Relaxed structures: HgI2 on PtSTe

In the stack, the two sheets are strained by up to about 3% to share a cell.

The stack (Hg12I24Pt19S19Te19), relaxed in r2SCAN+rVV10:
93
Lattice="9.8428 0 0 -2.0402 23.3764 0 0 0 24.0256" pbc="T T F"
S 5.633 0.823 6.991
S 9.15 2.05 6.992
S 2.828 3.278 6.993
S 6.346 4.509 6.993
S 0.024 5.741 6.993
S 3.541 6.969 6.993
S 7.06 8.199 6.99
S 0.738 9.428 6.989
S 4.258 10.662 6.988
S 7.777 11.894 6.99
S 1.452 13.124 6.991
S 4.97 14.356 6.993
S -1.354 15.584 6.995
S 2.163 16.81 6.994
S 5.682 18.039 6.991
S -0.641 19.267 6.99
S 2.879 20.502 6.989
S 6.397 21.738 6.988
S 0.074 22.968 6.988
Pt 0.001 0.003 8.206
Pt 3.521 1.231 8.209
Pt 7.04 2.46 8.211
Pt 0.716 3.689 8.212
Pt 4.234 4.921 8.212
Pt 7.752 6.151 8.211
Pt 1.429 7.383 8.21
Pt 4.949 8.613 8.206
Pt 8.469 9.841 8.201
Pt 2.145 11.07 8.2
Pt 5.664 12.303 8.203
Pt -0.661 13.534 8.21
Pt 2.857 14.764 8.213
Pt 6.377 15.994 8.215
Pt 0.052 17.224 8.213
Pt 3.57 18.453 8.206
Pt 7.089 19.683 8.2
Pt 0.765 20.916 8.199
Pt 4.284 22.149 8.202
Te 0.033 11.48 9.649
Te 4.971 20.103 9.645
Te -1.355 21.326 9.646
Te 7.728 0.409 9.667
Te 1.407 1.64 9.669
Te 4.926 2.872 9.669
Te 8.442 4.105 9.668
Te 2.115 5.337 9.667
Te 5.632 6.568 9.665
Te 9.152 7.796 9.667
Te 2.834 9.027 9.664
Te 6.357 10.256 9.655
Te 3.548 12.708 9.655
Te 7.064 13.941 9.667
Te 0.741 15.175 9.673
Te 4.26 16.408 9.673
Te 7.779 17.642 9.67
Te 1.454 18.875 9.658
Te 2.165 22.553 9.658
I 5.234 0.174 13.43
I 9.163 2.119 13.424
I 3.252 4.065 13.424
I 7.186 6.012 13.426
I 1.271 7.96 13.427
I 5.196 9.909 13.434
I -0.717 11.863 13.437
I 3.218 13.814 13.432
I 7.151 15.756 13.426
I 1.241 17.696 13.432
I 5.175 19.645 13.443
I -0.734 21.6 13.442
Hg 0.309 0.171 15.239
Hg 4.241 2.121 15.237
Hg 8.171 4.065 15.237
Hg 2.26 6.014 15.235
Hg 6.191 7.959 15.238
Hg 0.28 9.911 15.238
Hg 4.21 11.858 15.239
Hg 8.141 13.808 15.238
Hg 2.23 15.752 15.239
Hg 6.161 17.702 15.239
Hg 0.249 19.648 15.241
Hg 4.18 21.6 15.24
I 2.277 1.145 17.017
I 6.208 3.092 17.017
I 0.296 5.04 17.017
I 4.226 6.987 17.017
I 8.157 8.936 17.016
I 2.244 10.883 17.016
I 6.174 12.832 17.017
I 0.263 14.779 17.019
I 4.197 16.728 17.019
I 8.13 18.676 17.019
I 2.218 20.625 17.017
I 6.147 22.573 17.017
